Relaxed structures from a DFT study of a Si vacancy near the interface of SiO2 on Si(001) under 1.5% biaxial compression

They can include metastable forms and reference structures, such as a clean host or a free molecule. Learned potentials proposed many of the starting structures, and made any amorphous part.

A periodic cell (H6O69Si132, charge +2), relaxed in r2SCAN:
207
Lattice="10.7253 0 0 0 10.7253 0 0.5164 0.1638 30.357" pbc="T T T"
O 2.783 8.01 0.141
O 8.21 2.605 0.237
Si 4.314 3.994 0.612
Si 1.631 6.937 0.606
Si 3.894 9.131 0.599
Si 1.251 1.225 0.687
Si 8.99 8.896 0.735
Si 7.14 1.478 0.771
Si 9.325 3.665 0.816
Si 7.325 7.189 0.761
Si 2.758 5.256 1.872
Si 8.206 5.372 1.977
Si 0.086 8.031 1.984
Si 5.489 8.017 1.96
Si 2.787 10.71 1.957
Si 5.579 2.672 2.056
Si 8.173 10.611 2.118
Si 0.047 2.509 2.203
Si 4.162 1.299 3.342
Si 4.152 6.58 3.284
Si 1.466 3.955 3.361
Si 6.884 4.028 3.409
Si 9.572 6.624 3.4
Si 6.735 9.344 3.438
Si 1.446 9.365 3.355
Si 9.485 1.171 3.547
Si 2.816 2.62 4.741
Si 2.806 7.955 4.673
Si 8.153 7.964 4.738
Si 8.159 2.619 4.801
Si 0.155 5.28 4.784
Si 5.475 5.302 4.765
Si 5.439 10.692 4.804
Si 0.149 10.6 4.863
Si 1.492 1.27 6.147
Si 4.154 3.937 6.143
Si 9.533 3.933 6.148
Si 1.499 6.637 6.12
Si 6.829 6.629 6.136
Si 4.112 9.287 6.113
Si 6.809 1.285 6.164
Si 9.491 9.262 6.168
Si 0.137 2.591 7.53
Si 2.822 5.295 7.518
Si 8.171 5.265 7.508
Si 10.851 7.928 7.525
Si 5.474 7.966 7.503
Si 2.796 10.623 7.519
Si 8.158 10.645 7.523
Si 5.475 2.594 7.552
Si 4.148 1.21 8.902
Si 9.516 1.246 8.9
Si 1.489 3.927 8.879
Si 6.838 3.933 8.899
Si 4.16 6.627 8.909
Si 9.525 6.573 8.894
Si 1.451 9.288 8.893
Si 6.816 9.293 8.883
Si 8.162 7.931 10.227
Si 2.827 2.587 10.251
Si 8.163 2.58 10.291
Si 10.867 5.235 10.277
Si 5.511 5.274 10.28
Si 2.794 7.963 10.287
Si 5.462 10.585 10.3
Si 10.849 10.625 10.285
Si 1.506 1.24 11.62
Si 6.809 1.213 11.634
Si 4.177 3.912 11.632
Si 1.492 6.57 11.641
Si 6.859 6.609 11.65
Si 9.492 9.247 11.607
Si 9.541 3.889 11.661
Si 4.13 9.25 11.725
Si 10.89 2.536 13.019
Si 5.492 2.581 13.049
Si 2.861 5.247 13.024
Si 8.206 5.283 13.037
Si 10.823 7.892 12.971
Si 8.099 10.532 12.979
Si 5.462 7.835 13.087
Si 2.83 10.697 13.075
Si 9.489 1.128 14.257
Si 6.915 3.888 14.324
Si 1.468 9.225 14.272
Si 1.509 3.909 14.367
Si 6.703 9.281 14.416
Si 4.149 1.33 14.525
Si 4.261 6.396 14.548
Si 9.537 6.606 14.457
Si 2.887 7.985 15.623
Si 8.287 2.571 15.663
Si 8.059 7.924 15.729
Si 10.82 10.487 15.662
Si 10.955 5.276 15.755
Si 3.074 2.963 15.862
Si 5.499 10.702 15.86
O 1.123 0.756 16.437
Si 4.268 4.868 16.556
Si 9.978 3.551 16.937
Si 1.799 6.501 16.996
Si 9.159 9.552 17.023
Si 7.127 1.171 17.099
Si 4.098 9.309 17.098
O 2.425 2.625 17.379
Si 0.916 1.996 17.473
O 3.091 5.59 17.483
O 5.525 4.546 17.567
O 8.208 10.743 17.643
H 3.16 10.133 17.917
Si 7.624 7.503 17.991
O 6.562 2.146 18.291
H 9.475 3.901 18.275
O 1.066 7.245 18.263
O 9.307 8.398 18.372
Si 5.613 8.553 18.712
Si 6.171 3.649 18.782
O 0.398 1.342 18.855
Si 10.524 7.475 19.207
O 7.506 4.443 19.281
O 5.909 9.988 19.44
O 9.758 6.083 19.5
Si 8.128 5.889 19.629
O 5.059 7.5 19.844
O 5.165 3.534 20.021
Si 10.632 1.47 20.397
O 10.992 8.302 20.483
O 9.021 1.355 20.642
O 4.442 1.078 20.717
O 0.361 2.915 20.912
Si 5.437 10.559 20.891
O 0.558 0.17 21.129
O 7.798 6.333 21.135
Si 4.436 2.637 21.164
O 2.923 3.118 21.255
Si 4.633 7.741 21.409
Si 10.623 9.474 21.55
O 9.002 9.622 21.498
O 3.129 7.217 21.629
O 6.757 0.341 21.651
O 4.719 9.339 21.679
Si 8.35 0.368 21.76
O 1.401 5.192 21.758
Si 1.495 3.562 21.861
O 5.622 6.941 22.398
O 5.207 2.768 22.571
Si 2.371 6.173 22.604
Si 7.062 6.229 22.579
O 6.946 4.676 22.983
O 0.415 9.109 23.003
O 8.731 0.798 23.264
O 1.196 2.986 23.33
O 3.455 5.223 23.34
Si 6.111 3.486 23.7
O 7.896 7.031 23.695
O 1.594 6.938 23.775
H 1.684 3.301 24.099
Si 0.736 8.197 24.287
O 7.067 2.424 24.427
Si 7.978 1.116 24.662
O 5.19 4.112 24.87
Si 3.841 4.984 24.891
O 10.128 7.621 24.951
Si 8.617 7.142 25.14
O 7.062 10.58 25.13
O 1.542 9.08 25.348
O 2.622 4.116 25.528
O 4.053 6.39 25.629
O 9.123 1.405 25.755
O 8.588 5.681 25.846
O 5.345 8.679 26.003
O 7.897 8.238 26.078
Si 6.787 9.402 26.213
O 0.691 2.599 26.439
H 3.014 10.671 26.606
Si 4.447 7.522 26.712
Si 2.189 9.475 26.777
Si 9.931 2.149 26.927
Si 1.965 3.485 26.869
O 9.142 3.504 27.332
Si 8.799 5.085 27.335
O 3.109 8.223 27.281
O 3.038 2.533 27.604
O 5.145 4.116 27.721
O 6.846 10.037 27.703
O 1.598 4.705 27.853
O 5.267 6.779 27.902
O 1.013 9.764 27.852
O 5.306 1.411 28.034
O 9.996 5.926 28.053
O 10.085 1.109 28.162
O 7.449 5.292 28.179
Si 4.469 2.759 28.305
Si 5.873 5.383 28.442
Si 6.059 0.194 28.792
Si 0.568 5.408 28.871
Si 10.787 10.559 28.878
O 9.708 9.522 29.516
O 1.355 6.595 29.624
O 5.006 9.979 29.596
H 7.551 7.133 29.688
O 7.101 0.846 29.829
O 4.327 3.013 29.903
O 10.783 4.309 29.938
H 2.281 2.362 30.081
O 5.624 5.272 30.051
O 0.887 0.311 30.187

A periodic cell (H6O69Si132, charge +2), relaxed in r2SCAN:
207
Lattice="10.7253 0 0 0 10.7253 0 0.5164 0.1638 30.357" pbc="T T T"
O 2.771 8.034 0.146
O 8.202 2.622 0.242
Si 4.335 4.009 0.615
Si 1.622 6.953 0.598
Si 3.885 9.154 0.599
Si 1.243 1.259 0.702
Si 8.977 8.914 0.742
Si 7.14 1.489 0.779
Si 9.312 3.69 0.814
Si 7.313 7.207 0.761
Si 2.762 5.277 1.864
Si 8.192 5.393 1.983
Si 0.076 8.045 1.985
Si 5.479 8.043 1.961
Si 2.777 10.732 1.962
Si 5.579 2.682 2.071
Si 8.172 10.629 2.134
Si 0.039 2.546 2.21
Si 4.141 6.608 3.281
Si 4.151 1.318 3.35
Si 1.464 3.987 3.361
Si 6.875 4.046 3.42
Si 9.56 6.645 3.404
Si 1.433 9.384 3.355
Si 6.725 9.365 3.445
Si 9.48 1.2 3.551
Si 2.804 2.644 4.742
Si 2.792 7.976 4.676
Si 8.14 7.986 4.743
Si 8.15 2.639 4.814
Si 0.144 5.304 4.788
Si 5.457 5.325 4.763
Si 5.427 10.712 4.812
Si 0.138 10.622 4.865
Si 1.477 1.297 6.146
Si 4.134 3.968 6.145
Si 6.812 6.646 6.133
Si 1.481 6.662 6.127
Si 4.094 9.31 6.116
Si 6.796 1.306 6.173
Si 9.524 3.954 6.156
Si 9.474 9.289 6.172
Si 5.465 2.634 7.547
Si 10.847 2.606 7.535
Si 2.79 5.31 7.527
Si 8.153 5.286 7.504
Si 5.452 7.978 7.497
Si 10.833 7.957 7.526
Si 2.783 10.656 7.517
Si 8.14 10.662 7.535
Si 4.13 1.261 8.888
Si 9.496 1.271 8.911
Si 1.452 3.949 8.903
Si 6.831 3.956 8.912
Si 4.135 6.643 8.908
Si 9.495 6.604 8.886
Si 1.434 9.323 8.89
Si 6.786 9.3 8.883
Si 8.129 7.934 10.236
Si 2.815 2.616 10.264
Si 8.154 2.601 10.304
Si 5.488 5.298 10.278
Si 10.804 5.255 10.277
Si 2.775 7.992 10.269
Si 5.441 10.627 10.26
Si 10.826 10.645 10.287
Si 6.785 1.218 11.62
Si 1.477 1.271 11.624
Si 4.179 3.934 11.649
Si 1.437 6.61 11.6
Si 9.448 9.271 11.603
Si 9.479 3.943 11.713
Si 6.816 6.626 11.678
Si 4.104 9.32 11.68
Si 5.471 2.533 13.025
Si 10.896 2.6 13.013
Si 2.837 5.329 12.965
Si 10.75 7.883 12.955
Si 5.476 7.981 13.036
Si 8.09 10.569 12.984
Si 8.073 5.247 13.111
Si 2.782 10.685 13.065
Si 9.492 1.19 14.231
Si 1.312 9.283 14.249
Si 1.578 3.965 14.338
Si 9.441 6.617 14.445
Si 4.079 6.715 14.404
Si 4.118 1.287 14.499
Si 6.793 3.804 14.482
Si 6.748 9.316 14.474
Si 2.771 8.151 15.647
Si 10.732 10.562 15.633
Si 8.291 2.495 15.688
Si 10.86 5.214 15.688
O 4.804 5.966 15.703
Si 3.174 3.011 15.806
Si 8.064 7.927 15.839
Si 5.481 10.714 15.897
Si 5.135 4.398 16.059
O 1.109 0.802 16.384
Si 1.442 6.719 16.806
Si 9.961 3.525 16.967
Si 3.933 9.471 17.144
Si 7.167 1.102 17.174
Si 9.24 9.524 17.153
O 2.468 2.718 17.302
Si 0.975 2.034 17.436
O 5.648 4.347 17.615
O 8.212 10.672 17.712
Si 7.033 7.168 17.76
H 3.017 10.38 17.884
H 9.513 3.958 18.297
O 6.706 2.04 18.435
O 1.189 7.079 18.351
O 9.936 8.8 18.44
Si 5.312 8.438 18.681
O 0.531 1.38 18.84
Si 6.31 3.551 18.883
Si 10.625 7.563 19.239
O 7.602 4.428 19.35
O 9.642 6.28 19.328
O 5.867 9.796 19.422
Si 8.053 5.979 19.548
O 4.728 7.444 19.843
O 5.285 3.477 20.106
Si 10.749 1.365 20.382
O 9.142 1.201 20.617
O 0.422 8.101 20.648
O 4.566 1.006 20.724
Si 5.502 10.436 20.877
O 0.429 2.784 20.997
O 0.715 10.768 21.029
O 7.736 6.43 21.062
Si 4.518 2.554 21.202
O 2.999 3.033 21.241
Si 4.505 7.699 21.447
O 6.878 0.146 21.571
Si 10.809 9.383 21.594
O 9.186 9.521 21.608
O 4.734 9.282 21.718
Si 8.462 0.244 21.756
O 1.432 5.078 21.785
O 3.005 7.257 21.803
Si 1.583 3.453 21.899
O 5.529 6.828 22.332
Si 7.009 6.206 22.501
O 5.231 2.684 22.642
Si 2.296 6.106 22.686
O 6.969 4.632 22.863
O 0.675 9.142 23.05
O 8.741 0.775 23.25
O 1.355 2.872 23.379
O 3.438 5.202 23.392
Si 6.166 3.486 23.689
O 7.771 7.006 23.669
O 1.426 6.771 23.858
H 1.848 3.212 24.134
Si 0.725 8.15 24.316
O 7.138 2.453 24.442
Si 8.01 1.112 24.653
O 9.989 7.767 24.822
O 5.286 4.189 24.852
Si 3.893 4.991 24.925
Si 8.54 7.157 25.084
O 7.07 10.594 25.138
O 1.528 8.903 25.468
O 2.722 4.074 25.581
O 9.173 1.379 25.736
O 4.052 6.407 25.66
O 8.62 5.699 25.798
O 5.298 8.728 26.027
O 7.81 8.202 26.07
Si 6.76 9.417 26.214
O 0.729 2.594 26.438
H 2.989 10.622 26.581
Si 4.457 7.534 26.747
Si 2.19 9.423 26.841
Si 9.961 2.149 26.903
Si 1.999 3.469 26.895
O 9.169 3.512 27.276
Si 8.823 5.093 27.284
O 3.137 8.211 27.386
O 3.043 2.508 27.66
O 5.144 4.121 27.726
O 6.855 10.04 27.709
O 1.618 4.696 27.868
O 5.316 6.785 27.905
O 1.033 9.766 27.917
O 5.337 1.426 28.038
O 10.021 5.932 28.007
O 7.476 5.279 28.141
O 10.098 1.125 28.157
Si 4.486 2.759 28.323
Si 5.905 5.38 28.433
Si 6.071 0.199 28.798
Si 0.572 5.417 28.857
Si 10.783 10.583 28.9
O 9.691 9.553 29.528
O 1.349 6.608 29.617
O 5.002 9.998 29.596
H 7.549 7.144 29.686
O 7.108 0.842 29.845
O 4.351 3.014 29.922
O 10.759 4.336 29.929
O 5.667 5.265 30.046
H 2.28 2.388 30.093
O 0.855 0.352 30.219

A periodic cell (H6O69Si132, charge +2), relaxed in r2SCAN:
207
Lattice="10.7253 0 0 0 10.7253 0 0.5164 0.1638 30.357" pbc="T T T"
O 2.779 8.076 0.132
O 8.21 2.662 0.236
Si 4.372 4.034 0.578
Si 1.627 6.991 0.557
Si 3.902 9.191 0.568
Si 1.264 1.296 0.674
Si 7.155 1.515 0.746
Si 7.33 7.241 0.735
Si 8.994 8.95 0.724
Si 9.322 3.734 0.792
Si 2.788 5.315 1.828
Si 2.805 0.055 1.943
Si 5.501 8.084 1.94
Si 8.209 5.438 1.976
Si 0.097 8.088 1.974
Si 5.603 2.719 2.06
Si 8.196 10.669 2.123
Si 0.067 2.595 2.185
Si 4.158 6.652 3.246
Si 4.173 1.364 3.334
Si 1.49 4.037 3.333
Si 1.458 9.434 3.327
Si 6.893 4.094 3.398
Si 9.581 6.693 3.39
Si 6.745 9.41 3.424
Si 9.502 1.257 3.522
Si 2.829 2.699 4.734
Si 5.481 5.387 4.748
Si 2.822 8.028 4.661
Si 8.166 8.04 4.739
Si 5.456 0.04 4.801
Si 8.174 2.699 4.804
Si 0.177 5.356 4.774
Si 0.164 10.677 4.847
Si 1.496 1.353 6.129
Si 4.166 4.032 6.123
Si 9.551 4.015 6.137
Si 1.513 6.719 6.107
Si 6.831 6.708 6.122
Si 4.122 9.364 6.097
Si 6.822 1.365 6.155
Si 9.502 9.352 6.154
Si 0.144 2.668 7.531
Si 5.494 2.698 7.542
Si 2.834 5.38 7.523
Si 8.184 5.352 7.5
Si 0.15 8.023 7.517
Si 5.481 8.052 7.504
Si 2.808 10.707 7.508
Si 8.176 10.736 7.529
Si 4.151 1.322 8.865
Si 9.525 1.336 8.915
Si 1.488 4.017 8.87
Si 6.865 4.02 8.899
Si 4.164 6.723 8.914
Si 9.532 6.678 8.865
Si 1.461 9.389 8.892
Si 6.819 9.391 8.872
Si 2.818 2.661 10.25
Si 8.187 8.04 10.218
Si 8.188 2.674 10.318
Si 10.86 5.332 10.261
Si 5.534 5.372 10.272
Si 2.802 8.075 10.3
Si 5.474 10.721 10.271
Si 10.861 10.715 10.306
Si 4.18 3.995 11.584
Si 1.454 6.685 11.619
Si 6.89 6.724 11.626
Si 9.487 9.354 11.632
Si 1.499 1.337 11.655
Si 6.802 1.324 11.65
Si 9.551 4.015 11.688
Si 4.14 9.422 11.693
Si 2.879 5.365 12.947
Si 5.485 2.7 13.048
Si 5.509 8.025 13.001
Si 10.784 7.965 13.009
Si 8.097 10.65 13.011
Si 2.837 0.076 13.123
Si 10.919 2.674 13.066
Si 8.202 5.388 13.058
Si 9.43 1.324 14.282
Si 4.389 6.487 14.334
Si 1.482 9.269 14.276
Si 1.609 4.055 14.367
Si 6.708 4.189 14.374
Si 9.485 6.693 14.533
Si 6.766 9.332 14.46
Si 4.169 1.47 14.552
Si 2.928 7.945 15.622
Si 10.735 10.541 15.61
Si 8.144 2.747 15.731
Si 10.991 5.343 15.772
Si 3.231 3.225 15.949
Si 7.932 7.875 15.942
Si 5.477 10.749 15.864
O 1.08 0.834 16.32
Si 9.968 3.622 16.932
Si 7.121 1.154 17.134
Si 1.842 6.51 17.09
Si 3.93 9.459 17.067
Si 9.185 9.511 17.111
Si 4.549 5.008 17.172
O 2.409 2.728 17.32
Si 0.916 2.046 17.391
Si 6.495 6.745 17.555
O 8.228 10.758 17.572
O 3.133 5.684 17.682
H 2.889 10.341 17.658
O 5.092 4.019 18.335
H 9.635 4.026 18.307
O 1.078 7.157 18.361
O 6.631 1.895 18.493
O 9.835 8.901 18.473
Si 5.211 8.385 18.672
O 0.445 1.341 18.763
O 9.389 6.356 19.092
Si 6.278 3.316 19.176
Si 10.467 7.569 19.163
O 7.581 4.28 19.251
Si 7.851 5.889 19.391
O 5.852 9.663 19.494
O 4.511 7.432 19.809
Si 10.766 1.252 20.328
O 9.166 1.151 20.642
O 5.715 3.076 20.644
O 10.911 7.958 20.66
O 0.709 10.608 20.895
O 4.496 0.777 21.004
O 0.57 2.607 20.985
O 7.627 6.252 20.966
Si 5.523 10.258 20.981
O 3.148 2.986 21.297
Si 4.419 7.552 21.43
Si 4.585 2.316 21.508
Si 10.786 9.287 21.58
O 6.897 10.799 21.601
Si 8.469 0.254 21.814
O 1.44 4.932 21.781
O 2.906 7.201 21.847
O 4.852 9.059 21.839
O 9.196 9.534 21.798
Si 1.679 3.318 21.898
O 5.388 6.512 22.183
Si 6.901 6.003 22.4
Si 2.223 6.008 22.691
O 6.922 4.445 22.851
O 5.101 2.468 23.039
O 0.792 9.062 22.99
O 8.68 0.922 23.268
O 1.458 2.73 23.383
O 3.385 5.158 23.431
O 7.565 6.871 23.595
Si 6.135 3.428 23.844
O 1.292 6.632 23.847
H 1.957 3.091 24.122
Si 0.63 8.052 24.233
O 9.811 7.78 24.526
Si 8.012 1.138 24.716
O 7.138 2.494 24.689
O 5.323 4.319 24.929
Si 8.428 7.107 24.937
Si 3.878 5.023 24.95
O 7.09 10.584 25.138
O 1.309 8.698 25.528
O 2.759 4.058 25.625
O 8.642 5.688 25.712
O 3.962 6.463 25.66
O 9.208 1.33 25.788
O 7.742 8.136 25.984
O 5.264 8.766 26.038
Si 6.756 9.395 26.186
H 2.831 10.572 26.282
O 0.735 2.61 26.475
Si 4.406 7.577 26.74
Si 2.087 9.399 26.745
Si 9.962 2.173 26.923
Si 2.017 3.468 26.921
Si 8.824 5.122 27.21
O 9.153 3.537 27.254
O 3.1 8.283 27.376
O 3.051 2.496 27.695
O 5.155 4.125 27.721
O 6.89 10.012 27.693
O 1.65 4.705 27.894
O 10.035 5.951 27.938
O 5.256 6.802 27.896
O 1.028 9.856 27.883
O 5.375 1.432 28.008
O 7.472 5.355 28.06
O 10.093 1.204 28.226
Si 4.512 2.756 28.31
Si 5.906 5.409 28.386
Si 6.109 0.201 28.758
Si 0.571 5.456 28.816
Si 10.792 10.634 28.897
O 9.709 9.586 29.516
O 1.335 6.66 29.585
O 5.03 10.021 29.572
H 7.575 7.167 29.66
O 7.137 0.856 29.819
O 4.399 3.009 29.918
O 10.744 4.4 29.909
O 5.707 5.282 30.012
H 2.286 2.419 30.052
O 0.878 0.361 30.231

A periodic cell (H6O69Si132, charge +2), relaxed in r2SCAN:
207
Lattice="10.7253 0 0 0 10.7253 0 0.5164 0.1638 30.357" pbc="T T T"
O 8.201 2.62 0.244
O 2.771 8.028 0.152
Si 4.318 4.015 0.617
Si 1.618 6.951 0.603
Si 3.883 9.15 0.608
Si 1.241 1.252 0.696
Si 8.976 8.92 0.743
Si 7.132 1.493 0.778
Si 9.314 3.689 0.811
Si 7.315 7.209 0.767
Si 2.753 5.277 1.874
Si 8.196 5.391 1.982
Si 0.074 8.048 1.985
Si 5.48 8.039 1.969
Si 2.775 10.731 1.964
Si 5.573 2.689 2.067
Si 8.164 10.631 2.132
Si 0.039 2.541 2.207
Si 4.153 1.317 3.35
Si 4.142 6.601 3.289
Si 1.461 3.98 3.367
Si 6.876 4.048 3.418
Si 9.562 6.645 3.406
Si 1.434 9.383 3.358
Si 6.726 9.365 3.451
Si 9.478 1.198 3.55
Si 2.807 2.639 4.748
Si 2.795 7.975 4.679
Si 8.145 7.983 4.749
Si 8.151 2.639 4.811
Si 0.147 5.303 4.792
Si 5.464 5.322 4.771
Si 5.429 10.712 4.815
Si 0.139 10.622 4.866
Si 6.817 6.649 6.143
Si 1.49 6.659 6.13
Si 4.098 9.307 6.12
Si 1.479 1.289 6.152
Si 6.8 1.307 6.174
Si 4.145 3.958 6.15
Si 9.524 3.954 6.157
Si 9.482 9.287 6.177
Si 10.851 2.608 7.537
Si 2.812 5.313 7.528
Si 8.16 5.286 7.514
Si 5.458 7.984 7.51
Si 10.846 7.954 7.536
Si 2.782 10.643 7.526
Si 8.146 10.665 7.535
Si 5.466 2.616 7.563
Si 4.131 1.234 8.906
Si 9.506 1.266 8.912
Si 1.476 3.945 8.886
Si 6.828 3.958 8.91
Si 4.149 6.645 8.923
Si 9.511 6.601 8.895
Si 1.446 9.31 8.91
Si 6.797 9.312 8.889
Si 8.141 7.948 10.233
Si 2.816 2.606 10.261
Si 8.153 2.604 10.301
Si 5.502 5.296 10.298
Si 10.852 5.26 10.272
Si 2.79 7.981 10.308
Si 5.44 10.604 10.301
Si 10.837 10.643 10.3
Si 6.784 1.236 11.627
Si 1.498 1.258 11.633
Si 4.16 3.937 11.644
Si 1.468 6.589 11.645
Si 9.464 9.265 11.611
Si 9.531 3.925 11.665
Si 6.851 6.631 11.675
Si 4.13 9.268 11.749
Si 10.889 2.582 13.014
Si 2.845 5.28 13.032
Si 10.782 7.895 12.971
Si 8.074 10.566 12.973
Si 5.473 2.595 13.053
Si 8.193 5.299 13.066
Si 5.478 7.866 13.127
Si 2.808 10.695 13.091
Si 9.459 1.192 14.213
Si 6.913 3.876 14.335
Si 1.408 9.234 14.265
Si 1.508 3.937 14.382
Si 4.151 1.318 14.522
Si 9.542 6.603 14.502
Si 6.735 9.317 14.464
Si 4.234 6.441 14.56
Si 2.807 7.997 15.639
Si 10.687 10.487 15.597
Si 8.278 2.573 15.689
Si 3.076 2.947 15.844
Si 10.966 5.281 15.811
Si 8.04 7.89 15.788
Si 5.483 10.706 15.901
O 1.002 0.712 16.423
Si 4.306 4.846 16.513
Si 9.972 3.549 16.967
Si 7.13 1.166 17.135
Si 1.835 6.471 17.073
Si 3.916 9.423 17.081
Si 9.174 9.534 17.186
O 2.41 2.563 17.334
Si 0.889 1.963 17.457
O 5.577 4.562 17.533
O 3.15 5.555 17.459
O 8.2 10.751 17.699
Si 7.089 7.275 17.753
H 2.968 10.325 17.789
O 6.597 2.174 18.315
H 9.485 3.897 18.312
O 1.251 7.113 18.444
O 9.925 8.824 18.441
Si 5.318 8.517 18.671
Si 6.213 3.686 18.78
O 0.424 1.327 18.859
Si 10.655 7.588 19.23
O 7.533 4.514 19.258
O 9.65 6.308 19.298
O 5.869 9.876 19.406
Si 8.065 6.026 19.526
O 4.809 7.487 19.835
O 5.197 3.576 20.012
Si 10.675 1.395 20.407
O 9.067 1.264 20.649
O 4.539 1.086 20.659
O 0.364 8.143 20.669
Si 5.458 10.512 20.855
O 0.391 2.832 20.957
O 7.745 6.454 21.044
Si 4.484 2.636 21.134
O 0.628 10.813 21.095
O 2.96 3.082 21.221
Si 4.524 7.754 21.428
O 6.807 0.216 21.601
Si 10.713 9.41 21.609
O 9.089 9.55 21.567
O 3.03 7.269 21.749
O 4.671 9.353 21.669
Si 8.394 0.281 21.767
O 1.405 5.128 21.761
Si 1.539 3.501 21.866
O 5.57 6.943 22.349
Si 7.034 6.27 22.497
O 5.234 2.766 22.555
Si 2.297 6.146 22.646
O 6.955 4.701 22.87
O 0.522 9.167 23.086
O 8.713 0.763 23.269
O 1.296 2.921 23.345
O 3.425 5.233 23.364
Si 6.146 3.529 23.65
O 7.852 7.042 23.649
O 1.448 6.836 23.817
H 1.798 3.243 24.102
Si 0.714 8.174 24.332
O 7.11 2.479 24.39
Si 7.97 1.139 24.653
O 5.25 4.188 24.824
Si 3.865 5.004 24.899
O 10.043 7.71 24.947
Si 8.552 7.17 25.104
O 7.014 10.638 25.149
O 1.563 8.958 25.432
O 2.689 4.091 25.555
O 9.124 1.414 25.743
O 4.035 6.412 25.65
O 8.555 5.713 25.825
O 7.804 8.247 26.041
O 5.28 8.733 26.022
Si 6.734 9.439 26.209
O 0.706 2.605 26.427
H 2.999 10.639 26.627
Si 4.44 7.536 26.739
Si 2.189 9.439 26.838
Si 9.939 2.164 26.905
Si 1.977 3.485 26.876
O 9.158 3.528 27.293
Si 8.798 5.105 27.306
O 3.119 8.21 27.379
O 3.026 2.532 27.644
O 5.138 4.126 27.725
O 6.833 10.046 27.71
O 1.595 4.714 27.846
O 5.305 6.79 27.893
O 1.007 9.761 27.895
O 5.309 1.428 28.043
O 10 5.948 28.019
O 10.086 1.129 28.149
O 7.462 5.28 28.181
Si 4.467 2.769 28.319
Si 5.886 5.388 28.439
Si 6.054 0.206 28.801
Si 0.559 5.425 28.853
Si 10.773 10.584 28.889
O 9.683 9.559 29.528
O 1.345 6.606 29.621
O 4.996 9.999 29.607
H 7.546 7.147 29.694
O 7.096 0.854 29.841
O 4.333 3.026 29.919
O 10.757 4.334 29.923
O 5.631 5.284 30.05
H 2.281 2.383 30.091
O 0.86 0.348 30.202
